Relaxed surfaces of CuVO3 (C2/m)

Miller indices refer to the conventional cell with roughly a = 9.6 Å, b = 3.6 Å, c = 7.3 Å, beta = 100.3°. A slab's termination, or an adsorbate's site, needn't be the most stable one. Unless it was free, the lattice is the bulk crystal's, which may come from another functional.

A (20-1) slab (6 Cu, 18 O and 6 V atoms), relaxed in r2SCAN with the first 10 atoms held:
30
Lattice="3.5585 0 0 1.7792 8.2432 0 0 0 25.7449" pbc="T T F"
Cu 1.779 0.478 11.329
O 3.558 6.894 11.293
O 1.779 2.28 11.818
O 1.779 5.111 12.481
V 3.558 5.665 12.472
V 1.779 3.175 13.273
O 3.558 3.729 13.264
O 3.558 6.56 13.927
Cu 1.779 0.118 14.416
O 1.779 1.946 14.451
O 3.558 0.962 7.271
Cu 3.558 2.753 7.418
O 3.558 4.524 7.703
O 3.558 7.509 8.401
V 1.779 8.107 8.536
V 3.558 5.53 9.027
O 1.779 6.129 9.043
O 3.558 0.79 9.957
Cu 3.558 2.628 10.403
O 3.558 4.466 10.35
Cu 1.779 6.212 15.342
O 1.779 4.374 15.395
O 1.779 8.05 15.788
O 3.558 2.711 16.702
V 1.779 3.31 16.718
V 3.558 0.733 17.209
O 1.779 1.331 17.344
O 1.779 4.316 18.042
Cu 1.779 6.087 18.327
O 1.779 7.878 18.474
